Relaxed structures from a DFT study of MoO2F2 adsorbed on Mo(110)

They can include metastable forms and reference structures, such as a clean host or a free molecule. Learned potentials proposed many of the starting structures, and made any amorphous part.

A slab (F2Mo65O2), relaxed in rev-vdW-DF2 with the first 32 atoms held:
69
Lattice="10.9074 0 0 -3.6358 10.2836 0 0 0 22.5" pbc="T T F"
Mo 0 0 6
Mo 2.727 0 6
Mo 5.454 0 6
Mo 8.181 0 6
Mo -0.909 2.571 6
Mo 1.818 2.571 6
Mo 4.545 2.571 6
Mo 7.272 2.571 6
Mo -1.818 5.142 6
Mo 0.909 5.142 6
Mo 3.636 5.142 6
Mo 6.363 5.142 6
Mo -2.727 7.713 6
Mo 0 7.713 6
Mo 2.727 7.713 6
Mo 5.454 7.713 6
Mo 0.909 1.285 8.226
Mo 3.636 1.285 8.226
Mo 6.363 1.285 8.226
Mo 9.089 1.285 8.226
Mo 0 3.856 8.226
Mo 2.727 3.856 8.226
Mo 5.454 3.856 8.226
Mo 8.181 3.856 8.226
Mo -0.909 6.427 8.226
Mo 1.818 6.427 8.226
Mo 4.545 6.427 8.226
Mo 7.272 6.427 8.226
Mo -1.818 8.998 8.226
Mo 0.909 8.998 8.226
Mo 3.636 8.998 8.226
Mo 6.363 8.998 8.226
Mo 1.802 2.548 10.44
Mo 5.468 7.733 10.44
Mo 0.002 0.003 10.469
Mo 8.181 0.004 10.463
Mo 4.557 2.553 10.476
Mo 7.275 2.575 10.466
Mo 9.982 2.582 10.457
Mo 0.888 5.147 10.476
Mo 3.636 5.141 10.461
Mo 6.364 5.146 10.469
Mo 9.086 5.14 10.469
Mo -2.723 7.714 10.463
Mo 0.002 7.718 10.466
Mo 2.73 7.716 10.469
Mo -0.893 10.273 10.457
Mo 1.817 10.28 10.469
Mo 0.901 1.274 12.549
Mo 2.704 3.825 12.506
Mo 6.454 1.235 12.595
Mo 9.107 1.316 12.612
Mo 8.196 3.866 12.613
Mo 7.248 6.41 12.619
Mo -0.988 6.497 12.595
Mo -1.796 9.025 12.612
Mo 0.912 9.017 12.613
Mo 3.627 8.971 12.619
Mo 6.333 8.956 12.576
Mo 3.697 1.332 12.693
Mo 5.515 3.797 12.694
Mo 0.022 3.929 12.693
Mo 4.5 6.365 12.674
Mo 1.74 6.466 12.693
O 3.997 3.08 13.981
O 1.566 4.793 13.978
Mo 3.561 5.043 14.651
F 5.059 4.838 15.785
F 2.854 6.383 15.784

A slab (F2Mo65O2), relaxed in rev-vdW-DF2 with the first 32 atoms held:
69
Lattice="10.9074 0 0 -3.6358 10.2836 0 0 0 22.5" pbc="T T F"
Mo 0 0 6
Mo 2.727 0 6
Mo 5.454 0 6
Mo 8.181 0 6
Mo -0.909 2.571 6
Mo 1.818 2.571 6
Mo 4.545 2.571 6
Mo 7.272 2.571 6
Mo -1.818 5.142 6
Mo 0.909 5.142 6
Mo 3.636 5.142 6
Mo 6.363 5.142 6
Mo -2.727 7.713 6
Mo 0 7.713 6
Mo 2.727 7.713 6
Mo 5.454 7.713 6
Mo 0.909 1.285 8.226
Mo 3.636 1.285 8.226
Mo 6.363 1.285 8.226
Mo 9.089 1.285 8.226
Mo 0 3.856 8.226
Mo 2.727 3.856 8.226
Mo 5.454 3.856 8.226
Mo 8.181 3.856 8.226
Mo -0.909 6.427 8.226
Mo 1.818 6.427 8.226
Mo 4.545 6.427 8.226
Mo 7.272 6.427 8.226
Mo -1.818 8.998 8.226
Mo 0.909 8.998 8.226
Mo 3.636 8.998 8.226
Mo 6.363 8.998 8.226
Mo 2.77 0.029 10.422
Mo 10.901 0.004 10.441
Mo -0.905 2.563 10.44
Mo 1.82 2.578 10.446
Mo 9.061 5.127 10.447
Mo 5.463 0.005 10.471
Mo 4.549 2.586 10.475
Mo 7.268 2.561 10.476
Mo 3.637 5.148 10.453
Mo 6.341 5.142 10.47
Mo 0.904 5.151 10.465
Mo -0.004 7.73 10.498
Mo 2.703 7.725 10.501
Mo 5.462 7.704 10.475
Mo 8.17 7.665 10.457
Mo 4.544 10.276 10.458
Mo -1.86 9.12 12.546
Mo 0.873 1.341 12.612
Mo 3.631 1.3 12.566
Mo 6.356 1.268 12.593
Mo 9.106 1.278 12.603
Mo 0.021 3.805 12.583
Mo 8.174 3.825 12.552
Mo 2.724 3.894 12.601
Mo 5.454 3.895 12.599
Mo 1.868 6.381 12.647
Mo 4.57 6.439 12.614
Mo 3.639 9.015 12.612
Mo 6.323 9.021 12.604
Mo -0.925 6.274 12.661
Mo 7.308 6.502 12.763
Mo 0.947 9.028 12.815
O 0.494 7.21 13.945
O -2.23 6.476 14.33
Mo -1.216 8.168 14.61
F 0.369 9.511 14.905
F -2.311 8.933 15.938

A slab (F2Mo65O2), relaxed in rev-vdW-DF2 with the first 32 atoms held:
69
Lattice="10.9074 0 0 -3.6358 10.2836 0 0 0 22.5" pbc="T T F"
Mo 0 0 6
Mo 2.727 0 6
Mo 5.454 0 6
Mo 8.181 0 6
Mo -0.909 2.571 6
Mo 1.818 2.571 6
Mo 4.545 2.571 6
Mo 7.272 2.571 6
Mo -1.818 5.142 6
Mo 0.909 5.142 6
Mo 3.636 5.142 6
Mo 6.363 5.142 6
Mo -2.727 7.713 6
Mo 0 7.713 6
Mo 2.727 7.713 6
Mo 5.454 7.713 6
Mo 0.909 1.285 8.226
Mo 3.636 1.285 8.226
Mo 6.363 1.285 8.226
Mo 9.089 1.285 8.226
Mo 0 3.856 8.226
Mo 2.727 3.856 8.226
Mo 5.454 3.856 8.226
Mo 8.181 3.856 8.226
Mo -0.909 6.427 8.226
Mo 1.818 6.427 8.226
Mo 4.545 6.427 8.226
Mo 7.272 6.427 8.226
Mo -1.818 8.998 8.226
Mo 0.909 8.998 8.226
Mo 3.636 8.998 8.226
Mo 6.363 8.998 8.226
Mo -0.895 2.59 10.44
Mo 2.711 7.69 10.44
Mo 0.001 0.004 10.469
Mo 5.432 0.005 10.476
Mo 8.18 -0.001 10.462
Mo 1.821 2.572 10.463
Mo 4.548 2.575 10.466
Mo 7.275 2.574 10.469
Mo -1.818 5.145 10.463
Mo 0.911 5.144 10.469
Mo 3.651 5.13 10.457
Mo 6.362 5.138 10.469
Mo -2.723 7.717 10.466
Mo -0.016 7.724 10.457
Mo 5.466 7.694 10.476
Mo -0.912 10.282 10.469
Mo 1.81 6.415 12.549
Mo 3.613 8.965 12.507
Mo 0.885 1.267 12.619
Mo 3.557 1.355 12.595
Mo -0.03 3.814 12.576
Mo 8.172 3.828 12.62
Mo 2.749 3.883 12.611
Mo 5.457 3.874 12.613
Mo 7.364 6.375 12.594
Mo -0.891 6.457 12.612
Mo -1.803 9.007 12.613
Mo 9.044 1.221 12.677
Mo 6.286 1.323 12.694
Mo 4.605 6.473 12.693
Mo 6.424 8.938 12.694
Mo 0.931 9.071 12.693
O 4.906 8.217 13.979
O 2.477 9.935 13.979
Mo 4.472 10.179 14.654
F 7.406 1.231 15.794
F 5.966 9.961 15.792

A slab (F2Mo65O2), relaxed in rev-vdW-DF2 with the first 32 atoms held:
69
Lattice="10.9074 0 0 -3.6358 10.2836 0 0 0 22.5" pbc="T T F"
Mo 0 0 6
Mo 2.727 0 6
Mo 5.454 0 6
Mo 8.181 0 6
Mo -0.909 2.571 6
Mo 1.818 2.571 6
Mo 4.545 2.571 6
Mo 7.272 2.571 6
Mo -1.818 5.142 6
Mo 0.909 5.142 6
Mo 3.636 5.142 6
Mo 6.363 5.142 6
Mo -2.727 7.713 6
Mo 0 7.713 6
Mo 2.727 7.713 6
Mo 5.454 7.713 6
Mo 0.909 1.285 8.226
Mo 3.636 1.285 8.226
Mo 6.363 1.285 8.226
Mo 9.089 1.285 8.226
Mo 0 3.856 8.226
Mo 2.727 3.856 8.226
Mo 5.454 3.856 8.226
Mo 8.181 3.856 8.226
Mo -0.909 6.427 8.226
Mo 1.818 6.427 8.226
Mo 4.545 6.427 8.226
Mo 7.272 6.427 8.226
Mo -1.818 8.998 8.226
Mo 0.909 8.998 8.226
Mo 3.636 8.998 8.226
Mo 6.363 8.998 8.226
Mo 0.887 5.099 10.418
Mo 9.083 5.142 10.449
Mo -2.719 7.714 10.444
Mo -0.003 7.718 10.449
Mo 5.455 7.741 10.45
Mo 0.008 0.002 10.479
Mo 2.736 0.006 10.464
Mo 8.175 0.016 10.47
Mo 1.805 2.556 10.456
Mo 4.536 2.58 10.492
Mo 7.268 2.568 10.458
Mo 9.988 2.562 10.471
Mo 3.616 5.134 10.484
Mo 6.35 5.144 10.474
Mo 2.761 7.728 10.466
Mo 1.83 10.276 10.477
Mo 0.942 1.336 12.601
Mo 3.639 1.3 12.6
Mo 6.362 1.267 12.617
Mo 9.072 1.287 12.595
Mo 0.013 3.861 12.574
Mo 8.142 3.854 12.605
Mo -0.969 6.441 12.617
Mo 1.679 6.413 12.581
Mo 7.336 6.422 12.593
Mo -1.803 8.999 12.602
Mo 0.892 9.011 12.614
Mo 6.398 9.02 12.555
Mo 5.524 3.838 12.67
Mo 2.755 3.917 12.708
Mo 4.654 6.471 12.66
Mo 3.585 8.945 12.735
O 4.179 4.832 13.947
O 4.23 7.715 14.312
Mo 2.827 6.4 14.718
F 1.895 7.681 15.747
F 2.291 5 15.863

A slab (F2Mo65O2), relaxed in rev-vdW-DF2 with the first 32 atoms held:
69
Lattice="10.9074 0 0 -3.6358 10.2836 0 0 0 22.5" pbc="T T F"
Mo 0 0 6
Mo 2.727 0 6
Mo 5.454 0 6
Mo 8.181 0 6
Mo -0.909 2.571 6
Mo 1.818 2.571 6
Mo 4.545 2.571 6
Mo 7.272 2.571 6
Mo -1.818 5.142 6
Mo 0.909 5.142 6
Mo 3.636 5.142 6
Mo 6.363 5.142 6
Mo -2.727 7.713 6
Mo 0 7.713 6
Mo 2.727 7.713 6
Mo 5.454 7.713 6
Mo 0.909 1.285 8.226
Mo 3.636 1.285 8.226
Mo 6.363 1.285 8.226
Mo 9.089 1.285 8.226
Mo 0 3.856 8.226
Mo 2.727 3.856 8.226
Mo 5.454 3.856 8.226
Mo 8.181 3.856 8.226
Mo -0.909 6.427 8.226
Mo 1.818 6.427 8.226
Mo 4.545 6.427 8.226
Mo 7.272 6.427 8.226
Mo -1.818 8.998 8.226
Mo 0.909 8.998 8.226
Mo 3.636 8.998 8.226
Mo 6.363 8.998 8.226
Mo 5.46 0.005 10.446
Mo 2.74 0.05 10.422
Mo 0.006 7.708 10.441
Mo 2.718 7.714 10.44
Mo 5.449 7.68 10.447
Mo 0.018 0.001 10.498
Mo -0.889 2.552 10.501
Mo 1.819 2.581 10.471
Mo 4.558 2.58 10.475
Mo 7.277 2.574 10.453
Mo 0.902 5.138 10.458
Mo 3.628 5.134 10.476
Mo 6.37 5.121 10.47
Mo 9.078 5.146 10.475
Mo 8.139 7.687 10.456
Mo 4.556 10.282 10.466
Mo -1.689 8.999 12.545
Mo 3.651 1.285 12.566
Mo 6.399 1.295 12.601
Mo 9.03 1.316 12.647
Mo 2.712 3.843 12.593
Mo 0.015 3.864 12.612
Mo 5.49 3.869 12.599
Mo 8.184 3.884 12.614
Mo -0.874 6.397 12.604
Mo 1.806 6.44 12.603
Mo 4.516 6.41 12.552
Mo 0.974 8.983 12.612
Mo 3.58 9.002 12.583
Mo 6.224 8.931 12.661
Mo 0.926 1.33 12.816
Mo 7.33 6.485 12.762
O 10.27 0.297 13.946
O 6.846 7.766 14.328
Mo -2.802 9.285 14.61
F 1.578 0.942 14.902
F -1.719 8.498 15.936
